Relaxed structures from a DFT study of these cases:
- an O vacancy near the interface of amorphous Al2O3 on amorphous InGaZnO4
- an O vacancy with added H near the interface of amorphous Al2O3 on amorphous InGaZnO4

They can include metastable forms and reference structures, such as a clean host or a free molecule. Learned potentials proposed many of the starting structures, and made any amorphous part.

A periodic cell (Al52Ga20HIn20O157Zn20, charge +3), relaxed in r2SCAN:
270
Lattice="11 0 0 0 11 0 0 0 25.6374" pbc="T T T"
O 0.168 9.942 0.214
Ga 8.498 3.658 0.252
In 2.616 3.99 0.438
O 7.31 9.025 0.45
Zn 3.557 0.567 0.778
O 4.056 5.654 0.825
Zn 6.506 10.674 0.907
O 9.03 5.265 1.079
In 10.96 6.094 1.056
O 1.294 7.733 1.065
In 9.342 8.971 1.078
Ga 5.748 4.989 1.229
In 3.354 7.656 1.2
O 5.778 3.122 1.264
O 3.071 2.285 1.639
O 9.253 2.6 1.573
O 0.463 0.912 1.733
Zn 0.151 2.874 1.679
O 3.264 9.795 1.671
Zn 1.383 9.88 1.811
O 1.076 4.518 2.079
O 5.398 0.273 2.29
O 9.703 7.441 2.527
O 8.763 10.473 2.474
Ga 5.798 1.999 2.671
O 6.414 5.562 2.85
Zn 8.541 5.766 2.968
O 4.426 7.68 3.014
Ga 10.328 0.283 3.06
Ga 2.855 2.028 3.457
Zn 8.885 2.799 3.467
O 0.376 9.703 3.479
O 1.226 6.721 3.64
In 4.278 9.883 3.586
O 7.249 1.863 3.721
O 4.621 2.645 3.948
Ga 1.369 4.864 3.934
Ga 10.841 7.908 3.926
Zn 5.088 4.678 4.15
O 2.865 0.356 4.163
O 1.525 2.976 4.235
O 9.353 4.476 4.232
Zn 3.034 7.056 4.345
In 6.149 7.376 4.332
O 6.168 9.431 4.348
In 7.634 10.901 4.423
O 10.022 1.398 4.457
O 3.249 5.106 4.521
O 7.996 6.848 5.031
Zn 1.585 10.107 5.006
O 3.057 8.812 5.116
O 6.274 4.096 5.547
Ga 5.652 2.344 5.622
Zn 0.06 2.792 5.588
O 10.731 8.041 5.716
O 0.842 4.866 5.821
O 8.915 10.104 5.824
O 6.598 0.87 6.035
In 8.353 4.92 5.989
O 5.053 6.753 6.05
In 2.724 4.016 6.389
O 4.051 2.281 6.58
Zn 0.349 6.479 6.722
In 8.781 8.183 6.705
O 0.972 10.662 6.755
In 9.931 0.442 7.048
In 3.962 8.254 6.979
Zn 2.713 0.842 7.087
O 1.422 2.48 7.116
O 9.667 2.579 7.057
Zn 5.659 5.371 7.412
O 9.482 6.209 7.384
O 4.193 10.338 7.356
O 1.857 7.574 7.574
O 7.431 4.46 7.816
O 6.999 8.735 7.779
In 6.38 10.786 7.788
Ga 0.903 9.16 7.865
O 3.976 4.486 7.982
O 10.171 8.883 8.442
O 8.357 0.379 8.467
Ga 4.322 2.692 8.544
O 5.996 1.891 8.616
In 8.01 2.569 8.552
In 0.214 3.064 8.752
Zn 8.559 5.531 9.037
O 3.267 1.138 9.076
O 4.212 8.271 9.092
O 10.858 0.995 9.226
O 5.905 6.071 9.29
Ga 3.854 10.165 9.273
O 1.948 9.693 9.352
O 9.45 3.834 9.646
Zn 2.26 7.524 9.583
In 6.321 8.113 9.671
O 5.646 10.403 9.905
Zn 1.559 0.505 9.962
O 1.649 3.889 9.984
Ga 9.989 7.939 10.067
O 8.315 7.085 10.209
In 9.31 0.221 10.449
O 4.483 3.384 10.377
Ga 4.686 5.25 10.37
O 0.467 6.916 10.352
Zn 5.961 1.39 10.558
O 7.883 1.776 10.662
O 3.175 6.343 10.79
Ga 2.818 2.987 11.181
O 9.729 9.364 11.257
O 2.075 1.369 11.571
In 1.177 5.319 11.591
In 9.133 3.058 11.706
O 3.416 9.331 11.769
O 5.406 5.891 12.039
Zn 7.499 6.371 11.979
Ga 4.221 7.48 11.967
O 5.921 8.428 11.977
O 5.15 1.217 12.269
O 10.988 3.6 12.285
Zn 5.055 10.304 12.293
O 10.042 0.998 12.387
O 8.116 4.664 12.476
O 2.774 4.163 12.573
Ga 0.83 1.247 12.887
Ga 9.794 8.95 13.064
Ga 2.287 9.12 13.243
O 8.306 7.78 13.257
Zn 4.319 4.841 13.428
O 0.535 8.286 13.365
O 3.23 7.369 13.488
O 0.499 5.611 13.593
Ga 5.934 2.01 13.684
O 7.803 2.193 13.748
Ga 6.682 8.45 13.796
O 1.477 10.75 13.782
O 5.859 3.816 14.027
Al 0.033 3.979 14.078
Al 7.71 4.084 14.089
O 6.259 10.205 14.066
O 0.674 2.298 14.362
O 9.511 10.024 14.538
Al 0.628 6.991 14.585
In 9.321 1.14 14.792
O 9.391 3.804 14.867
O 7.436 5.585 15.092
O 3.06 9.256 15.082
O 5.718 7.62 15.248
O 4.089 5.703 15.33
Al 3.591 7.523 15.301
O 5.325 1.458 15.386
Al 1.858 10.463 15.513
O 10.199 7.281 15.564
O 1.935 6.773 15.703
Al 6.192 10.941 15.669
O 3.03 3.38 15.779
Al 5.781 5.728 15.837
O 0.659 4.245 15.942
Al 2.411 5.046 16.044
Al 8.658 6.521 16.018
Al 9.811 9.019 15.995
Al 1.368 2.493 16.057
O 7.828 0.354 16.24
O 2.202 0.961 16.283
O 8.181 8.275 16.34
O 0.446 9.69 16.349
Al 4.578 2.777 16.382
O 10.502 1.901 16.575
Al 9.803 3.619 16.672
O 5.701 4.132 16.788
O 5.544 9.773 16.822
Al 6.517 8.232 16.938
O 8.966 5.21 17.212
O 8.066 2.886 17.273
O 3.92 7.677 17.281
O 6.629 6.402 17.403
Al 7.251 4.407 17.606
Al 7.88 1.218 17.78
O 2.411 5.237 17.828
Al 4.178 9.318 17.828
O 2.726 10.177 17.798
O 4.261 1.944 17.905
O 1.552 2.587 18.032
Al 2.613 1.047 18.107
Al 0.975 9.587 18.056
Al 2.727 6.877 18.342
O 10.393 3.614 18.478
Al 10.876 1.822 18.576
O 1.329 7.92 18.561
O 10.186 9.127 18.579
O 6.467 0.608 18.698
O 6.758 8.514 18.731
O 0.829 0.214 18.819
O 9.294 0.9 18.784
Al 1.228 4.265 18.767
Al 9.457 5.033 19.243
Al 7.225 6.805 19.158
O 7.435 4.781 19.34
O 8.982 6.821 19.293
Al 10.68 7.494 19.334
O 0.242 5.707 19.427
Al 5.065 1.571 19.454
O 4.574 9.366 19.642
Al 9.503 10.373 19.629
Al 6.389 10.002 19.764
O 3.317 0.934 19.903
O 3.548 6.729 19.923
O 2.173 4.112 20.339
O 0.495 1.965 20.407
O 5.912 2.874 20.478
O 6.031 6.45 20.459
O 7.998 10.227 20.465
Al 0.973 0.24 20.685
Al 6.202 4.684 20.82
Al 4.879 7.801 20.767
O 5.542 0.379 20.945
O 9.625 4.627 20.947
O 2.072 9.763 20.864
Al 3.736 10.494 20.865
Al 3.017 5.491 21.073
O 10.963 7.645 21.072
O 10.43 10.461 21.086
Al 1.422 2.958 21.459
O 6.223 8.847 21.508
Al 0.017 5.769 21.569
Al 6.655 1.707 21.685
Al 1.584 8.162 21.735
O 4.457 4.702 21.855
O 1.764 6.316 21.977
O 3.64 8.171 22.058
Al 7.67 9.664 22.082
O 8.246 2.387 22.196
Al 8.882 4.168 22.436
O 7.14 4.799 22.424
O 1.026 0.51 22.517
O 2.784 2.399 22.544
O 0.536 3.983 22.531
Al 4.227 3.306 22.923
Al 10.623 10.297 22.853
O 3.811 10.752 22.867
O 7.23 0.197 23.012
O 9.869 5.927 22.998
O 9.098 9.127 22.979
O 5.536 2.075 23.093
O 0.794 8.906 23.274
Al 2.449 0.852 23.364
Al 5.498 0.206 23.619
Al 9.418 7.476 23.613
Al 3.853 8.97 23.566
Al 8.575 1.566 23.761
Al 6.74 5.698 23.864
O 7.691 7.176 23.988
O 9.997 0.557 24.141
O 9.399 3.584 24.148
O 5.468 9.427 24.148
Al 0.183 3.946 24.223
O 5.368 6.783 24.451
O 4.233 3.495 24.681
Al 6.525 8.21 24.767
O 2.85 8.389 24.843
O 2.153 0.495 25.017
H 4.666 6.333 24.985
Al 0.983 8.488 25.026
O 7.526 2.112 25.086
O 1.101 5.168 25.107
Al 5.777 2.57 25.151
O 10.238 7.67 25.177
O 5.258 0.797 25.297
O 0.652 2.598 25.297
O 6.781 4.657 25.278
Al 0.4 0.778 25.479

A periodic cell (Al52Ga20HIn20O157Zn20, charge +3), relaxed in r2SCAN:
270
Lattice="11 0 0 0 11 0 0 0 25.6374" pbc="T T T"
Ga 8.458 3.668 0.238
O 0.178 9.954 0.205
In 2.47 3.795 0.372
O 7.365 9.098 0.425
Zn 3.537 0.542 0.719
Zn 6.466 10.712 0.782
O 9.008 5.248 1.119
In 10.945 6.099 1.078
In 3.353 7.683 1.142
O 1.283 7.755 1.098
In 9.361 8.993 1.096
O 5.808 3.069 1.237
Ga 5.795 4.92 1.244
O 3.909 5.415 1.276
O 3.078 2.227 1.638
O 9.137 2.579 1.582
O 3.272 9.803 1.623
O 0.427 0.934 1.72
Zn 0.011 2.871 1.677
Zn 1.388 9.884 1.797
O 1.003 4.458 2.096
H 3.69 5.36 2.232
O 5.47 0.226 2.282
O 9.707 7.442 2.537
O 8.817 10.45 2.54
Ga 5.846 1.957 2.652
O 6.421 5.525 2.861
O 4.431 7.658 2.925
Zn 8.571 5.756 3.016
Ga 10.372 0.27 3.102
Ga 2.892 1.995 3.451
Zn 8.875 2.774 3.5
O 0.427 9.697 3.487
In 4.306 9.858 3.535
O 1.228 6.703 3.613
O 7.256 1.827 3.765
O 4.661 2.603 3.926
Ga 1.358 4.848 3.914
Ga 10.861 7.907 3.919
O 2.893 0.315 4.129
Zn 5.152 4.616 4.206
O 1.645 2.98 4.316
O 9.407 4.438 4.257
O 3.299 5.111 4.327
Zn 3.038 7.052 4.303
In 6.152 7.32 4.321
O 6.166 9.359 4.333
In 7.628 10.826 4.394
O 10.088 1.412 4.481
O 8.007 6.787 5.019
Zn 1.637 10.083 5.016
O 3.103 8.781 5.088
Ga 5.684 2.266 5.603
Zn 0.077 2.811 5.591
O 6.329 4.014 5.571
O 10.747 8.019 5.708
O 0.904 4.883 5.803
O 8.942 10.081 5.8
O 6.584 0.768 6.009
In 8.397 4.873 6.019
O 5.047 6.7 6.03
In 2.753 3.942 6.295
O 4.064 2.22 6.543
Zn 0.385 6.475 6.728
In 8.806 8.163 6.701
O 0.983 10.65 6.743
In 9.937 0.461 6.998
O 9.654 2.61 7.039
In 3.981 8.225 6.971
Zn 2.714 0.819 7.094
O 1.423 2.471 7.118
Zn 5.669 5.348 7.43
O 9.519 6.188 7.386
O 4.187 10.308 7.354
O 1.873 7.582 7.571
O 7.444 4.472 7.842
O 7.014 8.701 7.771
In 6.391 10.755 7.791
O 3.974 4.448 7.898
Ga 0.911 9.165 7.876
O 8.374 0.377 8.434
O 10.18 8.865 8.439
Ga 4.329 2.684 8.515
O 6.004 1.881 8.588
In 8.016 2.568 8.557
In 0.231 3.066 8.753
O 3.281 1.132 9.068
Zn 8.599 5.522 9.051
O 4.221 8.254 9.089
O 10.877 0.99 9.19
O 5.891 6.06 9.296
Ga 3.86 10.146 9.269
O 1.953 9.691 9.361
Zn 2.272 7.505 9.578
O 9.469 3.82 9.654
In 6.33 8.096 9.673
O 5.659 10.391 9.883
Zn 1.569 0.51 9.96
O 1.657 3.894 9.989
Ga 10 7.931 10.069
O 8.324 7.076 10.211
O 4.489 3.39 10.348
O 0.476 6.904 10.348
In 9.329 0.213 10.411
Ga 4.704 5.249 10.411
Zn 5.968 1.371 10.537
O 7.888 1.764 10.642
O 3.186 6.343 10.802
Ga 2.835 2.989 11.171
O 9.731 9.361 11.244
O 2.087 1.376 11.566
In 1.182 5.313 11.6
In 9.137 3.034 11.715
O 3.421 9.344 11.766
Zn 7.522 6.376 11.994
Ga 4.225 7.491 11.974
O 5.923 8.438 11.976
O 5.419 5.901 12.062
O 10.059 0.993 12.327
O 5.165 1.223 12.254
O 10.996 3.589 12.299
Zn 5.05 10.313 12.313
O 8.134 4.662 12.469
O 2.79 4.16 12.57
Ga 0.828 1.264 12.872
Ga 9.796 8.973 13.056
Ga 2.284 9.133 13.239
O 8.31 7.799 13.253
Zn 4.322 4.843 13.444
O 0.533 8.298 13.358
O 3.226 7.381 13.486
O 0.487 5.616 13.592
Ga 5.955 2.01 13.672
O 7.827 2.197 13.73
Ga 6.684 8.464 13.796
O 1.478 10.768 13.773
O 5.872 3.814 14.014
Al 0.02 3.985 14.089
Al 7.714 4.097 14.085
O 6.258 10.219 14.068
O 0.611 2.272 14.378
O 9.513 10.047 14.529
Al 0.62 7.002 14.579
In 9.343 1.163 14.81
O 9.38 3.818 14.88
O 7.431 5.609 15.075
O 3.053 9.27 15.073
O 5.71 7.638 15.242
O 4.087 5.716 15.329
Al 3.585 7.54 15.3
O 5.332 1.475 15.375
Al 1.856 10.48 15.509
O 10.192 7.299 15.559
O 1.93 6.783 15.694
Al 6.194 10.959 15.673
O 3.021 3.391 15.766
Al 5.781 5.75 15.833
O 0.655 4.251 15.929
Al 2.403 5.056 16.04
Al 8.649 6.54 16.016
Al 9.806 9.038 15.991
Al 1.353 2.502 16.068
O 7.836 0.372 16.234
O 2.195 0.977 16.285
O 8.17 8.298 16.329
O 0.439 9.714 16.341
Al 4.575 2.793 16.369
O 10.495 1.921 16.602
Al 9.789 3.636 16.688
O 5.7 4.15 16.776
O 5.532 9.791 16.818
Al 6.507 8.253 16.932
O 8.956 5.229 17.209
O 8.061 2.905 17.277
O 3.913 7.698 17.276
O 6.627 6.424 17.393
Al 7.243 4.426 17.609
Al 7.886 1.236 17.776
O 2.387 5.252 17.822
Al 4.174 9.337 17.841
O 2.719 10.189 17.792
O 4.257 1.966 17.892
O 1.546 2.604 18.039
Al 0.967 9.604 18.05
Al 2.613 1.062 18.114
Al 2.711 6.894 18.327
O 10.384 3.638 18.494
O 1.308 7.928 18.534
Al 10.873 1.839 18.594
O 10.177 9.146 18.566
O 6.461 0.629 18.661
O 6.737 8.536 18.725
O 0.826 0.225 18.828
O 9.288 0.918 18.794
Al 1.22 4.281 18.782
Al 7.22 6.829 19.15
O 7.425 4.809 19.338
Al 9.438 5.053 19.265
O 8.977 6.846 19.286
Al 10.677 7.516 19.337
Al 5.066 1.597 19.441
O 0.23 5.718 19.463
Al 9.497 10.383 19.627
O 4.57 9.403 19.661
Al 6.385 10.047 19.747
O 3.329 0.95 19.893
O 3.529 6.753 19.902
O 2.167 4.135 20.347
O 0.494 1.975 20.415
O 6.013 6.477 20.438
O 5.879 2.928 20.468
O 7.994 10.212 20.455
Al 0.966 0.24 20.696
Al 4.869 7.83 20.74
Al 6.178 4.725 20.827
O 5.598 0.432 20.91
O 2.081 9.765 20.882
Al 3.737 10.539 20.916
O 9.568 4.669 20.973
Al 3 5.531 21.073
O 10.971 7.678 21.068
O 10.417 10.466 21.087
Al 1.402 2.986 21.469
O 6.206 8.854 21.534
Al 0.005 5.796 21.566
Al 6.603 1.778 21.695
Al 1.59 8.191 21.771
O 4.432 4.753 21.878
O 1.751 6.337 21.995
O 3.669 8.096 22.083
Al 7.65 9.677 22.077
O 8.206 2.413 22.22
O 7.088 4.86 22.447
O 1 0.51 22.525
O 0.5 4.014 22.519
Al 8.822 4.211 22.465
O 2.731 2.454 22.58
O 3.834 10.91 22.733
Al 4.178 3.356 22.943
Al 10.607 10.298 22.854
O 7.183 0.196 23.035
O 9.908 5.963 23.017
O 9.066 9.138 22.994
O 5.521 2.165 23.115
Al 2.457 0.836 23.325
O 0.748 8.899 23.292
Al 5.4 0.136 23.572
Al 9.422 7.491 23.634
Al 8.488 1.494 23.739
Al 4.152 8.204 23.726
Al 6.601 5.786 23.866
O 7.721 7.148 24.048
O 9.958 0.564 24.142
O 9.354 3.687 24.172
Al 0.121 4.031 24.201
O 5.428 9.413 24.168
O 5.301 6.945 24.426
O 4.18 3.537 24.715
O 2.816 8.219 24.821
Al 6.588 8.251 24.764
O 2.125 0.555 24.994
Al 0.966 8.471 25.025
O 7.5 2.128 25.065
Al 5.741 2.561 25.09
O 1.09 5.185 25.129
O 5.213 0.799 25.249
O 10.236 7.671 25.209
O 0.593 2.643 25.291
O 6.696 4.712 25.267
Al 0.375 0.792 25.455

A periodic cell (Al52Ga20HIn20O157Zn20, charge +3), relaxed in r2SCAN:
270
Lattice="11 0 0 0 11 0 0 0 25.6374" pbc="T T T"
Ga 8.458 3.842 0.192
O 0.203 9.894 0.215
In 2.604 3.87 0.464
Zn 3.668 0.346 0.734
O 7.251 8.744 0.699
O 9.009 5.344 1.129
In 10.967 6.034 1.083
O 1.225 7.693 1.129
In 9.427 8.88 1.062
O 5.792 3.033 1.191
Ga 5.664 4.897 1.195
O 3.913 5.429 1.19
In 3.306 7.443 1.217
H 6.765 9.421 1.206
Zn 8.047 1.109 1.304
O 9.158 2.71 1.552
O 3.213 9.587 1.622
O 0.409 0.911 1.731
O 3.116 2.165 1.659
Zn 0.099 2.833 1.657
Zn 1.372 9.739 1.82
O 5.307 0.079 2.11
O 1 4.443 2.131
O 8.851 10.553 2.249
Ga 5.546 1.806 2.504
O 9.673 7.456 2.598
O 6.413 5.491 2.804
Zn 8.496 5.779 3.006
O 4.436 7.598 3.027
Ga 10.405 0.245 3.122
O 7.291 1.586 3.189
Ga 2.804 1.943 3.452
O 0.367 9.668 3.506
In 4.284 9.802 3.479
Zn 8.744 2.803 3.551
O 1.24 6.677 3.665
O 4.623 2.539 3.928
Ga 1.381 4.813 3.941
Ga 10.856 7.856 3.959
O 2.849 0.266 4.122
Zn 5.089 4.588 4.052
O 9.323 4.432 4.248
O 1.527 2.918 4.285
In 6.123 7.298 4.319
O 6.171 9.361 4.323
O 9.939 1.392 4.439
Zn 3.061 6.987 4.36
In 7.581 10.844 4.373
O 3.263 5.033 4.535
O 7.981 6.803 5.018
Zn 1.631 10.043 5.027
O 3.079 8.754 5.104
O 6.336 3.991 5.417
Ga 5.564 2.329 5.627
Zn 0.022 2.835 5.599
O 10.725 8.018 5.742
O 8.908 10.081 5.747
O 0.822 4.849 5.82
O 6.619 0.904 5.926
In 8.316 4.892 6.003
O 5.052 6.723 6.075
In 2.703 3.998 6.397
O 4.003 2.253 6.589
In 8.764 8.166 6.689
O 0.948 10.647 6.736
Zn 0.332 6.453 6.752
In 9.909 0.448 6.985
O 9.624 2.59 7.024
In 3.964 8.251 6.969
Zn 2.66 0.835 7.109
O 1.387 2.479 7.137
O 4.193 10.345 7.331
O 9.451 6.186 7.386
Zn 5.626 5.418 7.469
O 1.843 7.565 7.577
O 6.984 8.734 7.745
In 6.37 10.791 7.717
O 7.362 4.458 7.813
Ga 0.881 9.15 7.863
O 3.972 4.467 7.969
O 8.346 0.376 8.403
O 10.148 8.874 8.431
In 7.99 2.567 8.537
O 5.982 1.87 8.571
Ga 4.313 2.689 8.558
In 0.196 3.066 8.774
Zn 8.512 5.527 9.042
O 3.263 1.129 9.078
O 4.204 8.275 9.077
O 10.855 0.988 9.19
O 5.9 6.09 9.33
O 1.941 9.699 9.334
Ga 3.855 10.168 9.254
O 9.42 3.829 9.633
Zn 2.263 7.52 9.577
In 6.318 8.147 9.671
O 5.663 10.392 9.848
Zn 1.547 0.501 9.968
O 1.645 3.895 9.986
Ga 9.981 7.931 10.061
O 8.301 7.095 10.201
O 0.463 6.911 10.338
In 9.313 0.209 10.404
O 4.484 3.391 10.377
Ga 4.694 5.256 10.418
Zn 5.973 1.328 10.532
O 7.88 1.757 10.624
O 3.179 6.356 10.798
Ga 2.818 2.996 11.185
O 9.73 9.364 11.237
O 2.075 1.378 11.565
In 1.17 5.327 11.595
In 9.117 3.033 11.714
O 3.41 9.352 11.768
Zn 7.504 6.388 11.989
Ga 4.221 7.498 11.977
O 5.913 8.454 11.978
O 5.407 5.909 12.071
O 10.056 1 12.316
O 5.164 1.222 12.251
O 10.975 3.609 12.282
Zn 5.021 10.319 12.359
O 8.123 4.673 12.458
O 2.777 4.176 12.572
Ga 0.822 1.253 12.876
Ga 9.796 8.977 13.052
O 8.306 7.81 13.242
Ga 2.277 9.133 13.244
O 0.53 8.299 13.354
Zn 4.314 4.849 13.455
O 3.223 7.384 13.488
O 0.486 5.624 13.589
Ga 5.958 2.019 13.663
O 7.83 2.206 13.707
Ga 6.687 8.476 13.798
O 1.478 10.768 13.78
O 5.873 3.822 14.01
Al 0.022 3.99 14.077
Al 7.715 4.11 14.079
O 6.257 10.23 14.073
O 0.631 2.289 14.363
O 9.521 10.06 14.519
Al 0.623 7.006 14.581
In 9.343 1.178 14.809
O 9.383 3.812 14.871
O 7.441 5.622 15.068
O 3.061 9.277 15.068
O 5.717 7.651 15.24
O 4.097 5.727 15.333
Al 3.592 7.548 15.304
O 5.343 1.488 15.369
Al 1.869 10.487 15.518
O 10.195 7.311 15.556
O 1.935 6.788 15.694
Al 6.202 10.974 15.68
O 3.033 3.403 15.761
Al 5.794 5.769 15.835
O 0.66 4.256 15.923
Al 2.408 5.063 16.043
Al 8.651 6.555 16.02
Al 9.815 9.054 15.982
Al 1.365 2.508 16.063
O 7.85 0.384 16.228
O 2.214 0.988 16.281
O 8.18 8.32 16.319
O 0.444 9.729 16.343
Al 4.59 2.809 16.364
O 10.508 1.923 16.592
Al 9.811 3.643 16.682
O 5.719 4.166 16.771
O 5.538 9.803 16.819
Al 6.522 8.274 16.934
O 8.972 5.236 17.2
O 8.081 2.911 17.276
O 3.925 7.706 17.277
O 6.652 6.447 17.383
Al 7.262 4.431 17.605
Al 7.916 1.242 17.776
O 2.398 5.256 17.825
O 2.733 10.196 17.783
O 4.28 1.978 17.884
Al 4.188 9.343 17.853
O 1.564 2.609 18.037
Al 2.635 1.072 18.114
Al 0.976 9.618 18.053
Al 2.719 6.903 18.324
O 10.408 3.642 18.482
O 1.317 7.937 18.513
O 6.486 0.632 18.643
Al 10.898 1.843 18.61
O 10.191 9.164 18.581
O 6.765 8.559 18.724
O 0.852 0.234 18.837
O 9.308 0.923 18.808
Al 1.236 4.282 18.791
Al 7.241 6.848 19.146
O 7.446 4.834 19.326
Al 9.454 5.055 19.254
O 8.999 6.852 19.288
Al 10.696 7.53 19.33
Al 5.099 1.614 19.431
O 0.245 5.73 19.458
O 4.598 9.416 19.671
Al 6.41 10.077 19.743
Al 9.514 10.391 19.655
O 3.364 0.96 19.883
O 3.527 6.773 19.902
O 0.525 1.975 20.426
O 5.911 2.957 20.432
O 2.168 4.138 20.362
O 6.027 6.501 20.424
O 8.01 10.196 20.483
Al 1.002 0.245 20.716
Al 6.197 4.746 20.815
Al 4.873 7.838 20.761
O 5.644 0.473 20.9
O 9.617 4.605 20.939
O 2.118 9.771 20.885
Al 3.771 10.563 20.917
Al 3.008 5.541 21.068
O 0.009 7.696 21.053
O 10.446 10.483 21.107
Al 1.428 2.977 21.497
Al 0.011 5.804 21.535
O 6.186 8.859 21.584
Al 6.592 1.838 21.709
Al 1.624 8.187 21.774
O 4.454 4.79 21.851
O 1.745 6.316 22
O 3.661 8.055 22.106
Al 7.646 9.653 22.1
O 8.24 2.358 22.276
O 7.155 4.867 22.402
Al 8.889 4.201 22.458
O 1.058 0.51 22.554
O 2.783 2.451 22.587
O 0.485 3.967 22.553
O 3.897 10.898 22.716
Al 4.2 3.414 22.95
O 9.852 5.979 22.925
Al 10.652 10.283 22.864
O 9.082 9.124 22.99
O 7.149 0.119 23.116
O 5.651 2.395 23.115
O 0.783 8.888 23.295
Al 2.534 0.828 23.367
Al 9.4 7.476 23.611
Al 8.46 1.365 23.749
Al 5.396 10.952 23.685
Al 6.644 5.73 23.841
Al 4.113 8.054 23.764
O 7.718 7.142 24.115
O 9.966 0.501 24.168
O 9.376 3.738 24.204
Al 0.177 3.916 24.244
O 5.357 9.282 24.294
O 5.3 6.811 24.385
O 4.186 3.597 24.704
O 2.785 8.037 24.85
Al 6.499 8.12 24.866
O 2.171 0.452 25.02
Al 5.704 2.529 25.036
Al 0.997 8.408 25.017
O 5.043 0.888 25.098
O 7.561 1.967 25.193
O 1.093 5.109 25.16
O 10.244 7.625 25.17
O 0.61 2.55 25.312
O 6.756 4.649 25.252
Al 0.45 0.722 25.464
